Relaxed surfaces of HfTa3N6 (Ia-3)

Miller indices refer to the conventional cell with roughly a = 9.8 Å. A slab's termination, or an adsorbate's site, needn't be the most stable one. Unless it was free, the lattice is the bulk crystal's, which may come from another functional.

A (111) slab (16 Hf, 96 N and 48 Ta atoms), relaxed in r2SCAN with the first 74 atoms held:
160
Lattice="13.8886 0 0 6.9443 12.0279 0 0 0 25.5412" pbc="T T F"
N 3.816 0.033 10.684
N 6.601 0.049 10.662
N 11.952 3.288 10.684
N 10.546 5.692 10.662
N 3.686 6.287 10.662
N 5.065 8.707 10.684
N 13.675 6.122 10.896
N 15.638 8.782 10.896
N 12.353 9.152 10.896
Ta 8.436 1.143 11.154
Ta 3.717 4.15 11.154
Ta 8.68 6.734 11.154
Ta 15.625 6.734 11.154
Ta 11.908 7.157 11.154
Ta 14.133 10.164 11.154
Hf 6.944 4.009 11.353
Hf 13.889 4.009 11.353
Hf 10.416 10.023 11.353
Hf 17.361 10.023 11.353
Ta 1.98 0.861 11.553
Ta 5.208 1.284 11.553
Ta 12.153 1.284 11.553
Ta 10.172 3.868 11.553
Ta 5.453 6.875 11.553
Ta 6.7 9.882 11.553
N 14.103 1.897 11.81
N 8.48 10.894 11.81
N 19.083 11.265 11.81
N 10.203 1.731 12.044
N 3.343 2.326 12.044
N 15.825 4.731 12.022
N 7.288 7.97 12.044
N 10.073 7.986 12.022
N 15.768 11.34 12.022
N 7.074 2.095 12.371
N 5.222 4.854 12.371
N 8.537 5.079 12.371
N 12.296 6.949 13.17
N 15.611 7.174 13.17
N 13.759 9.933 13.17
N 5.065 0.688 13.519
N 10.76 4.042 13.519
N 13.545 4.058 13.497
N 5.008 7.297 13.519
N 17.49 9.701 13.497
N 10.63 10.296 13.497
N 1.75 0.763 13.731
N 12.353 1.134 13.731
N 6.73 10.131 13.731
Ta 14.133 2.146 13.989
Ta 15.38 5.153 13.989
Ta 10.661 8.16 13.989
Ta 8.68 10.743 13.989
Ta 15.625 10.743 13.989
Ta 18.853 11.167 13.989
Hf 3.472 2.005 14.188
Hf 10.416 2.005 14.188
Hf 6.944 8.019 14.188
Hf 13.889 8.019 14.188
Ta 6.7 1.864 14.388
Ta 8.925 4.871 14.388
Ta 5.208 5.294 14.388
Ta 12.153 5.294 14.388
Ta 17.116 7.878 14.388
Ta 12.397 10.885 14.388
N 8.48 2.876 14.645
N 5.195 3.246 14.645
N 7.158 5.906 14.645
N 15.768 3.321 14.857
N 17.147 5.741 14.879
N 10.287 6.336 14.879
N 8.881 8.74 14.857
N 14.232 11.979 14.879
N 17.017 11.995 14.857
N 13.954 2.023 7.531
N 8.664 10.96 7.531
N 19.048 11.073 7.531
N 3.583 1.769 7.884
N 10.565 2.219 7.884
N 6.685 8.04 7.884
N 6.783 2.162 7.952
N 8.625 4.793 7.952
N 12.061 4.765 7.966
N 5.426 5.073 7.952
N 17.621 8.063 7.966
N 11.984 11.228 7.966
Hf 0 0 8.194
Ta 8.69 2.795 8.392
Ta 5.02 3.105 8.392
Ta 7.123 6.128 8.392
Ta 10.812 0.225 8.51
Ta 1.733 2.552 8.51
Ta 8.288 9.251 8.51
Hf 6.841 0.077 8.588
Ta 12.433 2.956 8.596
Hf 10.401 5.886 8.588
Hf 3.591 6.065 8.588
Ta 19.001 9.289 8.596
Ta 10.232 11.81 8.596
N 15.363 6.773 8.75
N 12.073 7.365 8.75
N 14.23 9.918 8.75
Ta 13.6 5.872 8.903
Ta 15.892 8.842 8.903
Ta 12.174 9.342 8.903
N 8.842 0.702 9.211
N 3.131 4.02 9.211
N 8.86 7.307 9.211
N 14.276 3.949 9.28
N 10.171 9.718 9.28
N 17.219 10.389 9.28
N 12.289 0.856 9.561
N 1.541 0.957 9.561
N 7.003 10.214 9.561
N 5.362 2.937 10.334
N 8.664 3.175 10.334
N 6.807 5.916 10.334
N 14.026 6.112 15.207
N 12.169 8.853 15.207
N 15.471 9.091 15.207
N 13.83 1.814 15.98
N 19.292 11.071 15.98
N 8.544 11.172 15.98
N 3.614 1.639 16.261
N 10.662 2.31 16.261
N 11.973 4.721 16.33
N 17.702 8.008 16.33
N 6.557 8.079 16.261
N 11.991 11.326 16.33
Ta 8.659 2.686 16.639
Ta 4.941 3.186 16.639
Ta 7.233 6.156 16.639
N 6.603 2.11 16.791
N 8.76 4.663 16.791
N 5.47 5.255 16.791
Ta 10.601 0.218 16.945
Ta 1.832 2.739 16.945
Ta 8.4 9.072 16.945
Ta 12.545 2.777 17.031
Hf 17.242 5.963 16.953
Hf 10.432 6.142 16.953
Ta 19.1 9.476 17.031
Ta 10.021 11.803 17.031
Hf 13.992 11.951 16.953
Ta 13.71 5.9 17.149
Ta 15.813 8.923 17.149
Ta 12.143 9.233 17.149
Hf 0 0 17.347
N 8.848 0.799 17.575
N 3.212 3.965 17.575
N 15.407 6.955 17.59
N 12.208 7.235 17.59
N 8.772 7.263 17.575
N 14.05 9.866 17.59
N 14.148 3.988 17.657
N 10.268 9.809 17.657
N 17.25 10.259 17.657
N 1.785 0.955 18.01
N 12.169 1.068 18.01
N 6.879 10.005 18.01

A (110) slab (8 Hf, 48 N and 24 Ta atoms), relaxed in r2SCAN with the first 34 atoms held:
80
Lattice="8.505 0 0 -2.835 8.0186 0 0 0 27.7404" pbc="T T F"
N -0.399 2.095 11.186
Hf 4.253 0 11.316
Hf -1.418 4.009 11.316
N 6.069 5.923 11.445
N 3.795 2.112 11.53
Ta 1.617 1.864 11.56
N 6.396 0.049 11.659
Ta -1.218 6.875 12.807
N 6.069 2.94 12.909
N 3.795 5.143 12.851
N -0.399 4.854 13.038
Ta 7.287 1.284 13.052
N 1.875 3.246 13.065
Ta 1.617 5.294 13.052
N 0.749 0.688 13.195
Ta 4.053 3.148 13.296
N 0.749 7.297 13.252
N 6.419 0.033 14.444
Ta 6.888 4.15 14.543
N -2.109 6.287 14.574
N 3.561 1.683 14.658
Hf 1.418 2.005 14.788
Hf 4.253 6.014 14.788
N -0.726 2.326 14.917
N 2.109 5.741 15.002
Ta 1.617 7.878 15.032
N 4.921 3.976 15.131
Ta 7.287 0.861 16.28
N -0.749 4.731 16.324
N 2.086 3.321 16.381
N 0.96 0.763 16.51
Ta 4.053 2.725 16.524
Ta -1.617 6.734 16.524
N 0.399 7.174 16.538
N 6.16 5.249 7.5
N 0.771 4.118 7.553
N 3.553 2.15 7.736
N 2.289 6.573 7.674
Hf 1.423 2.16 7.942
N 1.883 0.016 8.018
Ta 3.892 0.039 8.013
Hf 4.381 6.107 7.966
N 7.787 1.875 8.1
Ta -1.163 3.943 8.204
Ta 1.551 5.187 9.018
N 3.696 4.888 9.43
N 5.027 7.351 9.404
N 4.959 0.81 9.465
Ta 4 2.779 9.517
Ta -1.369 6.851 9.497
Ta 6.945 1.241 9.712
N 6.038 3.2 9.695
N -0.415 5.048 9.715
N 1.882 2.883 9.799
N -0.749 7.978 11.015
N 1.911 5.907 11.122
Ta 4.054 6.203 11.091
N 5.245 1.062 16.659
Ta 1.202 5.147 16.737
N 4.722 6.89 16.703
N 5.056 3.936 17.894
N 7.54 1.935 17.974
Ta 1.301 1.936 18.14
N 2.453 6.202 18.129
N 3.272 2.049 18.377
Hf -1.34 4.081 18.383
N -1.912 6.108 18.42
Hf 4.063 0.077 18.451
N 0.8 4.021 18.629
Ta 4.434 5.93 18.68
Ta 4.608 3.035 19.623
Ta 1.677 5.321 19.709
N 5.272 1.006 19.811
Ta 7.187 1.366 19.813
Ta -1.549 7.482 19.831
N 4.844 7.32 19.939
N 0.819 1.378 20.01
N 0.349 6.795 20.055
N 6.588 3.258 20.189
N 3.499 4.591 20.169
